Relaxed point defects in BaSi5GeN8 (Pmn21)

Each is one defect in a periodic cell, named by the atoms that it adds and removes. Nearby atoms may have rearranged, and its site needn't be the most stable one. Unless it was free, the lattice is the bulk crystal's, which may come from another functional.

B in place of one Si atom (BBa8Ge8N64Si39, charge -1), loosely relaxed in r2SCAN:
120
Lattice="8.0181 -9.4086 0 8.0181 9.4086 0 8.0181 0 9.7644" pbc="T T T"
Si 4.015 -3.693 0.581
Si 12.021 -3.692 0.582
Ba 8.018 -2.312 0.647
Ge 4.001 -1.278 0.554
Ge 12.033 -1.278 0.555
Si 1.601 0.844 0.585
Si 6.407 0.83 0.574
Si 9.627 0.829 0.575
Si 14.433 0.844 0.586
Si 6.419 3.864 0.611
Si 9.616 3.864 0.612
Ba 8.017 7.154 0.649
Si 6.451 -5.551 0.676
Si 9.585 -5.551 0.677
N 10.291 -7.051 0.855
N 5.777 2.355 0.871
N 10.257 2.355 0.871
N 13.762 2.358 0.855
N 8.017 0.641 1.234
N 16.036 0.703 1.242
N 2.495 -0.459 1.324
N 13.54 -0.459 1.325
N 5.502 -0.447 1.328
N 10.532 -0.447 1.328
N 8.017 4.125 1.346
N 5.443 -4.281 1.352
N 10.592 -4.28 1.352
N 13.448 -4.297 1.353
N 10.606 5.111 1.353
N 8.018 -5.301 1.477
B 8.018 -5.529 3.018
Si 5.614 -0.835 3.014
Si 10.42 -0.835 3.015
Si 13.652 -0.829 3.017
Ge 8.017 1.271 2.997
Ge 16.035 1.456 3.007
Si 8.018 3.688 3.026
Si 10.401 8.579 3.017
Ba 11.991 -7.134 3.076
Si 10.377 -3.884 3.053
Si 13.606 -3.878 3.057
Ba 12.062 2.275 3.077
Si 10.446 5.531 3.057
Si 13.676 5.524 3.054
N 6.259 -2.351 3.306
N 9.776 -2.351 3.306
N 14.257 -2.371 3.318
N 9.795 7.038 3.316
N 9.334 -5.108 3.74
N 4.005 -0.651 3.671
N 12.03 -0.65 3.672
N 14.72 4.301 3.739
N 14.605 -5.124 3.799
N 12.001 -4.142 3.787
N 6.515 0.448 3.771
N 9.519 0.448 3.771
N 14.544 0.451 3.754
N 17.527 0.45 3.754
N 9.448 4.284 3.8
N 12.052 5.267 3.787
Si 9.576 -5.547 5.427
Ge 12.032 -1.279 5.433
Si 14.431 0.839 5.429
Si 17.64 0.839 5.429
Si 14.478 3.862 5.426
Ge 12.021 8.129 5.433
Si 14.437 -5.549 5.502
Si 12.015 -3.7 5.464
Ba 8.017 -2.315 5.493
Ba 16.036 -2.268 5.5
Si 6.408 0.827 5.459
Si 9.627 0.827 5.459
Si 9.616 3.86 5.503
Si 12.038 5.709 5.464
N 13.794 2.368 5.716
N 18.278 2.367 5.717
N 13.792 -7.058 5.759
N 10.261 2.351 5.759
N 8.017 0.643 6.118
N 16.035 0.644 6.114
N 16.036 -5.291 6.24
N 10.578 -4.297 6.212
N 13.446 -4.304 6.244
N 5.507 -0.454 6.211
N 10.527 -0.454 6.211
N 13.528 -0.441 6.209
N 18.542 -0.442 6.208
N 16.036 4.114 6.226
N 10.608 5.104 6.244
N 13.476 5.112 6.212
Si 16.036 -5.725 7.927
Si 10.421 -3.879 7.92
Si 13.631 -3.878 7.949
Si 18.44 -3.878 7.949
Si 10.412 -0.843 7.897
Si 13.637 -0.838 7.894
Si 18.434 -0.838 7.893
Si 21.659 -0.842 7.898
Ge 8.017 1.265 7.886
Ge 16.036 1.268 7.872
Si 16.036 3.675 7.895
Si 13.632 5.53 7.92
Ba 12.032 2.285 7.959
Ba 20.039 2.283 7.959
N 9.777 -2.369 8.189
N 14.274 -2.363 8.187
N 17.797 -2.363 8.186
N 14.275 7.04 8.189
N 12.025 -0.656 8.553
N 20.046 -0.656 8.553
N 14.625 -5.114 8.714
N 17.447 -5.115 8.715
N 12.023 -4.126 8.663
N 9.514 0.434 8.659
N 14.534 0.444 8.651
N 17.537 0.443 8.652
N 22.556 0.435 8.66
N 14.61 4.28 8.673
N 17.462 4.28 8.673
N 12.03 5.283 8.664

B in place of one Si atom (BBa8Ge8N64Si39, charge +1), loosely relaxed in r2SCAN:
120
Lattice="8.0181 -9.4086 0 8.0181 9.4086 0 8.0181 0 9.7644" pbc="T T T"
Ge 4.027 -1.282 0.54
Ge 12.008 -1.282 0.539
Si 1.658 0.842 0.547
Si 14.377 0.842 0.547
Si 4.005 -3.688 0.582
Si 12.029 -3.687 0.582
Ba 8.018 -2.268 0.623
Si 6.407 0.846 0.568
Si 9.629 0.846 0.568
Si 6.419 3.87 0.612
Si 9.616 3.87 0.611
Ba 8.018 7.061 0.559
Si 6.442 -5.53 0.692
Si 9.593 -5.532 0.693
N 10.256 -7.045 0.873
N 5.764 2.366 0.862
N 10.271 2.366 0.863
N 13.797 2.364 0.872
N 16.036 0.632 1.186
N 8.018 0.665 1.224
N 2.519 -0.448 1.323
N 5.514 -0.441 1.321
N 10.522 -0.441 1.321
N 13.517 -0.448 1.323
N 8.017 4.127 1.347
N 5.427 -4.278 1.364
N 10.607 -4.279 1.364
N 13.456 -4.284 1.357
N 10.597 5.124 1.357
N 8.017 -5.266 1.531
Ge 16.036 0.741 2.947
B 8.017 -5.154 3.017
Si 13.567 -0.874 2.994
Si 5.64 -0.822 3.008
Si 10.396 -0.822 3.008
Ge 8.018 1.29 2.989
Si 8.017 3.694 3.028
Si 10.486 8.534 2.995
Ba 12.047 -7.11 3.075
Si 10.412 -3.854 3.052
Si 13.616 -3.875 3.061
Ba 12.007 2.298 3.074
Si 10.437 5.534 3.061
Si 13.64 5.555 3.053
N 14.257 -2.357 3.323
N 6.263 -2.344 3.307
N 9.771 -2.343 3.306
N 9.796 7.052 3.323
N 9.309 -5.055 3.742
N 4.032 -0.639 3.677
N 12.004 -0.639 3.677
N 14.743 4.353 3.743
N 14.609 -5.114 3.806
N 12.009 -4.131 3.794
N 14.495 0.426 3.775
N 17.577 0.427 3.776
N 6.521 0.465 3.764
N 9.514 0.465 3.765
N 9.444 4.295 3.806
N 12.043 5.277 3.794
Si 9.57 -5.514 5.436
Ge 12.02 -1.273 5.44
Si 14.483 3.894 5.436
Ge 12.033 8.136 5.44
Si 14.438 -5.543 5.51
Si 12.024 -3.693 5.473
Ba 8.017 -2.269 5.519
Si 6.409 0.84 5.454
Si 9.627 0.84 5.454
Si 14.417 0.863 5.478
Si 17.654 0.863 5.479
Si 9.615 3.866 5.51
Si 12.028 5.715 5.473
Ba 16.036 -2.326 5.585
N 13.789 2.394 5.67
N 18.282 2.395 5.67
N 13.786 -7.049 5.756
N 10.267 2.36 5.756
N 8.018 0.66 6.115
N 16.035 0.669 6.1
N 10.581 -4.286 6.213
N 5.513 -0.448 6.204
N 10.521 -0.448 6.204
N 13.523 -0.424 6.208
N 18.548 -0.424 6.208
N 16.035 4.128 6.229
N 13.471 5.123 6.214
N 16.036 -5.284 6.253
N 13.452 -4.295 6.254
N 10.601 5.113 6.254
Si 16.036 -5.711 7.94
Si 10.426 -3.869 7.92
Si 10.417 -0.836 7.887
Si 13.636 -0.827 7.893
Si 18.435 -0.827 7.893
Si 21.654 -0.835 7.887
Ge 8.018 1.284 7.874
Ge 16.036 1.286 7.883
Ba 12.031 2.308 7.941
Ba 20.039 2.308 7.942
Si 16.035 3.695 7.902
Si 13.627 5.54 7.92
Si 13.632 -3.869 7.959
Si 18.439 -3.869 7.959
N 9.783 -2.359 8.184
N 14.275 -2.35 8.183
N 17.797 -2.35 8.183
N 14.27 7.05 8.185
N 12.027 -0.644 8.55
N 20.045 -0.643 8.549
N 9.519 0.446 8.644
N 22.552 0.446 8.644
N 14.534 0.458 8.643
N 17.537 0.458 8.643
N 14.629 -5.1 8.736
N 17.442 -5.1 8.737
N 12.023 -4.12 8.667
N 14.611 4.297 8.676
N 17.46 4.296 8.675
N 12.03 5.289 8.667

B in place of one Si atom (BBa8Ge8N64Si39, atomic moments summing to 0.7 μB), loosely relaxed in r2SCAN:
120
Lattice="8.0181 -9.4086 0 8.0181 9.4086 0 8.0181 0 9.7644" pbc="T T T"
Ge 4.011 -1.282 0.544
Ge 12.021 -1.283 0.544
Si 4.006 -3.695 0.576
Si 12.028 -3.694 0.575
Ba 8.018 -2.277 0.62
Si 1.619 0.829 0.564
Si 6.405 0.832 0.569
Si 9.628 0.832 0.569
Si 14.413 0.831 0.564
Si 6.418 3.86 0.609
Si 9.616 3.859 0.609
Ba 8.015 7.107 0.625
Si 6.441 -5.541 0.684
Si 9.593 -5.542 0.684
N 10.256 -7.056 0.868
N 5.768 2.354 0.864
N 10.265 2.353 0.865
N 13.796 2.355 0.868
N 8.016 0.647 1.227
N 16.034 0.643 1.21
N 2.505 -0.462 1.319
N 10.526 -0.451 1.322
N 13.527 -0.461 1.319
N 5.506 -0.449 1.322
N 8.017 4.117 1.343
N 5.432 -4.281 1.356
N 10.604 -4.284 1.356
N 13.451 -4.299 1.351
N 10.602 5.108 1.351
N 8.017 -5.268 1.515
B 8.018 -5.216 3.013
Si 10.407 -3.864 3.047
Si 13.623 -0.858 3.002
Si 5.62 -0.83 3.009
Si 10.412 -0.832 3.009
Ge 16.034 1.194 2.977
Ge 8.017 1.274 2.99
Si 8.017 3.681 3.024
Si 13.646 5.546 3.047
Si 10.427 8.55 3.003
Ba 12.02 -7.141 3.065
Si 13.611 -3.888 3.055
Ba 12.03 2.266 3.063
Si 10.442 5.52 3.055
N 14.256 -2.378 3.312
N 6.258 -2.348 3.304
N 9.775 -2.35 3.304
N 9.795 7.03 3.311
N 9.312 -5.064 3.739
N 4.01 -0.655 3.669
N 12.022 -0.655 3.669
N 14.739 4.347 3.74
N 14.606 -5.13 3.799
N 12.004 -4.146 3.789
N 14.531 0.408 3.77
N 17.537 0.407 3.771
N 6.514 0.453 3.766
N 9.517 0.451 3.766
N 9.447 4.278 3.799
N 12.048 5.262 3.79
Si 9.569 -5.532 5.431
Ge 12.027 -1.282 5.432
Si 14.424 0.843 5.443
Si 17.645 0.842 5.444
Si 14.482 3.878 5.432
Ge 12.024 8.127 5.432
Si 14.437 -5.553 5.503
Si 12.021 -3.701 5.468
Ba 8.017 -2.287 5.511
Ba 16.035 -2.283 5.52
Si 6.406 0.828 5.455
Si 9.627 0.827 5.455
Si 9.614 3.855 5.504
Si 12.031 5.708 5.468
N 13.791 2.38 5.672
N 18.278 2.379 5.673
N 13.786 -7.059 5.758
N 10.265 2.348 5.758
N 8.016 0.647 6.113
N 16.034 0.656 6.108
N 16.035 -5.292 6.244
N 10.579 -4.296 6.21
N 13.448 -4.309 6.248
N 5.51 -0.459 6.203
N 10.523 -0.46 6.203
N 13.519 -0.432 6.209
N 18.549 -0.434 6.208
N 16.035 4.119 6.228
N 10.605 5.099 6.247
N 13.473 5.114 6.21
Si 16.035 -5.722 7.93
Si 10.421 -3.878 7.918
Si 10.413 -0.846 7.89
Si 13.636 -0.837 7.891
Si 18.433 -0.838 7.891
Si 21.655 -0.845 7.89
Ge 8.017 1.271 7.877
Ge 16.035 1.27 7.875
Ba 12.034 2.285 7.95
Si 16.035 3.679 7.899
Si 13.631 5.531 7.919
Si 13.632 -3.877 7.951
Si 18.438 -3.878 7.951
Ba 20.035 2.283 7.951
N 9.778 -2.37 8.187
N 14.274 -2.361 8.183
N 17.796 -2.362 8.182
N 14.273 7.041 8.187
N 12.024 -0.655 8.547
N 20.044 -0.655 8.547
N 9.516 0.435 8.646
N 14.533 0.446 8.646
N 17.535 0.445 8.647
N 22.553 0.437 8.646
N 14.629 -5.109 8.726
N 17.442 -5.11 8.726
N 12.023 -4.13 8.66
N 14.608 4.281 8.671
N 17.462 4.28 8.671
N 12.029 5.279 8.66

B in place of one Si atom (BBa8Ge8N64Si39, charge +3), loosely relaxed in r2SCAN:
120
Lattice="8.0181 -9.4086 0 8.0181 9.4086 0 8.0181 0 9.7644" pbc="T T T"
N 2.021 -0.061 0.076
Ge 4.295 -1.49 0.484
Ge 12.011 -1.283 0.547
Si 6.443 0.847 0.549
B 9.228 -8.262 0.633
Si 6.411 -5.552 0.619
Si 9.553 -5.519 0.581
Si 4.012 -3.812 0.578
Si 12.022 -3.71 0.584
Si 9.645 0.839 0.575
Si 14.39 0.831 0.55
Si 6.4 3.848 0.601
Si 9.587 3.848 0.613
N 10.027 -7.139 0.656
Ba 8.073 -2.268 0.651
Ba 7.867 7.044 0.658
N 5.729 2.34 0.818
N 13.766 2.354 0.837
N 10.28 2.362 0.867
N 2.659 -0.554 1.071
N 8.037 0.673 1.245
N 16.009 0.703 1.216
N 5.559 -0.452 1.313
N 13.537 -0.475 1.321
N 10.538 -0.434 1.349
N 10.586 5.096 1.332
N 7.997 -5.264 1.35
N 10.626 -4.396 1.367
N 5.424 -4.335 1.375
N 13.446 -4.312 1.365
N 7.991 4.089 1.352
Ba 11.974 -7.052 2.971
Si 7.991 -5.689 3.032
Si 13.636 -0.861 3.024
Si 5.624 -0.813 3.001
Si 10.423 -0.847 3.036
Ge 8.064 1.274 3.016
Ge 15.997 1.317 2.989
Si 8.003 3.676 3.038
Si 10.411 5.571 3.002
Si 10.412 8.636 2.973
Si 10.42 -3.882 3.051
Si 13.603 -3.896 3.076
Ba 12.027 2.284 3.085
Si 13.611 5.562 3.055
N 9.75 7.121 3.075
N 9.77 -2.374 3.273
N 14.272 -2.393 3.313
N 6.241 -2.334 3.309
N 3.991 -0.614 3.6
N 12.028 -0.648 3.714
N 6.471 0.523 3.736
N 17.566 0.524 3.685
N 14.542 -5.219 3.817
N 9.435 -5.13 3.787
N 12.004 -4.115 3.803
N 9.515 0.4 3.846
N 14.553 0.425 3.752
N 14.592 4.317 3.798
N 9.393 4.387 3.797
N 11.994 5.336 3.761
Si 6.431 0.751 5.418
Si 14.452 0.849 5.43
Si 17.681 0.874 5.412
Si 12.029 5.745 5.444
Ge 12.002 8.142 5.389
Si 9.615 -5.539 5.49
Si 14.464 -5.51 5.543
Si 11.993 -3.675 5.478
Ba 8.018 -2.335 5.525
Ba 16.058 -2.236 5.497
Ge 12.042 -1.23 5.496
Si 9.61 0.846 5.535
Si 9.602 3.943 5.489
Si 14.427 3.868 5.485
N 13.771 2.355 5.715
N 18.35 2.382 5.719
N 10.164 2.409 5.767
N 14.087 -7.101 6.063
N 8.014 0.53 6.14
N 16.071 0.702 6.069
N 16.04 -5.112 6.232
N 13.406 -4.32 6.243
N 10.551 -4.25 6.239
N 5.475 -0.453 6.174
N 13.602 -0.461 6.191
N 18.532 -0.441 6.169
N 16.028 4.098 6.216
N 13.442 5.121 6.222
N 10.608 5.166 6.224
N 10.593 -0.303 6.422
Ge 15.475 -7.775 7.552
Si 16.04 -5.53 7.896
Si 10.402 -3.885 7.95
Si 13.612 -3.866 7.93
Si 18.468 -3.82 7.922
Si 13.764 -0.849 7.858
Si 18.435 -0.821 7.872
Si 21.635 -0.848 7.867
Ge 16.078 1.291 7.852
Ba 12.066 2.301 7.885
Si 16.02 3.681 7.897
Si 13.619 5.546 7.922
Si 10.588 -0.952 8.024
Ba 19.939 2.291 8.031
N 14.334 -2.389 8.175
N 17.788 -2.332 8.181
N 14.278 7.053 8.159
N 9.776 -2.363 8.265
N 20.041 -0.661 8.541
N 12.178 -0.751 8.559
N 14.609 0.433 8.637
N 17.572 0.476 8.64
N 22.535 0.461 8.617
N 14.599 -5.086 8.696
N 17.463 -5.056 8.674
N 12.015 -4.145 8.656
N 14.597 4.291 8.669
N 17.444 4.276 8.676
N 12.028 5.294 8.663

B in place of one Si atom (BBa8Ge8N64Si39, charge +2, atomic moments summing to 0.7 μB), loosely relaxed in r2SCAN:
120
Lattice="8.0181 -9.4086 0 8.0181 9.4086 0 8.0181 0 9.7644" pbc="T T T"
Ge 4.236 -1.435 0.523
B 9.262 -8.272 0.579
Si 6.404 -5.544 0.621
Si 9.554 -5.525 0.591
Si 4.013 -3.767 0.586
Si 12.026 -3.709 0.586
Ba 8.056 -2.269 0.647
Ge 12.022 -1.278 0.551
Si 6.453 0.838 0.554
Si 9.653 0.843 0.579
Si 14.4 0.844 0.553
Si 6.412 3.852 0.601
Si 9.599 3.854 0.615
Ba 7.93 7.098 0.648
N 10.049 -7.124 0.662
N 5.747 2.339 0.813
N 13.75 2.362 0.829
N 10.288 2.366 0.872
N 2.607 -0.567 1.072
N 8.048 0.672 1.248
N 16.019 0.743 1.204
N 5.589 -0.467 1.311
N 13.54 -0.461 1.327
N 10.585 5.111 1.336
N 7.99 -5.256 1.352
N 10.622 -4.38 1.365
N 5.425 -4.321 1.376
N 13.445 -4.32 1.365
N 10.547 -0.429 1.354
N 8.001 4.09 1.354
Ba 11.934 -7.082 2.912
Si 10.385 8.611 2.905
Si 7.992 -5.691 3.031
Si 13.636 -0.855 3.029
Si 5.623 -0.82 2.997
Si 10.426 -0.84 3.043
Ge 8.062 1.272 3.02
Ge 16.008 1.321 2.977
Si 8.009 3.671 3.039
Si 10.408 5.569 3.019
Si 10.423 -3.877 3.051
Si 13.609 -3.896 3.072
Ba 12.032 2.289 3.085
Si 13.613 5.56 3.06
N 9.745 7.096 3.168
N 9.775 -2.368 3.279
N 14.268 -2.389 3.315
N 6.24 -2.338 3.333
N 3.978 -0.623 3.565
N 12.027 -0.644 3.726
N 6.471 0.516 3.737
N 17.559 0.504 3.673
N 14.552 -5.213 3.817
N 9.433 -5.121 3.784
N 12.009 -4.112 3.798
N 14.551 0.437 3.751
N 14.592 4.312 3.802
N 9.409 4.352 3.798
N 12 5.317 3.766
N 9.516 0.406 3.854
Si 6.424 0.749 5.417
Si 14.446 0.848 5.432
Si 17.676 0.859 5.394
Si 12.032 5.743 5.443
Ge 11.987 8.141 5.358
Si 9.62 -5.547 5.481
Si 14.467 -5.51 5.54
Si 11.996 -3.677 5.474
Ba 8.032 -2.338 5.543
Ba 16.068 -2.233 5.491
Ge 12.026 -1.221 5.517
Si 9.609 0.84 5.55
Si 9.606 3.935 5.496
Si 14.427 3.866 5.49
N 13.77 2.356 5.727
N 18.344 2.369 5.7
N 10.159 2.402 5.791
N 14.088 -7.1 6.063
N 8.006 0.526 6.142
N 16.067 0.698 6.067
N 16.042 -5.114 6.234
N 10.565 -4.273 6.235
N 13.406 -4.325 6.242
N 5.461 -0.454 6.166
N 13.592 -0.456 6.2
N 18.532 -0.442 6.166
N 16.034 4.094 6.216
N 13.451 5.129 6.224
N 10.614 5.159 6.229
N 10.582 -0.301 6.448
Ge 15.475 -7.775 7.553
Si 16.04 -5.525 7.9
Si 10.411 -3.888 7.942
Si 13.615 -3.861 7.929
Si 18.471 -3.822 7.925
Si 13.757 -0.864 7.868
Si 18.439 -0.817 7.869
Si 21.63 -0.845 7.862
Ge 16.075 1.284 7.851
Ba 12.058 2.268 7.918
Si 16.029 3.678 7.898
Si 13.626 5.548 7.925
Ba 19.932 2.299 8.031
N 14.363 -2.396 8.148
Si 10.549 -0.931 8.083
N 9.766 -2.381 8.225
N 17.799 -2.33 8.182
N 14.277 7.059 8.162
N 20.041 -0.654 8.545
N 12.175 -0.769 8.564
N 14.613 0.421 8.642
N 17.575 0.477 8.643
N 22.529 0.465 8.616
N 14.596 -5.088 8.696
N 17.458 -5.046 8.681
N 12.021 -4.129 8.661
N 14.608 4.294 8.668
N 17.46 4.262 8.672
N 12.033 5.293 8.665
N 9.957 -0.085 9.733
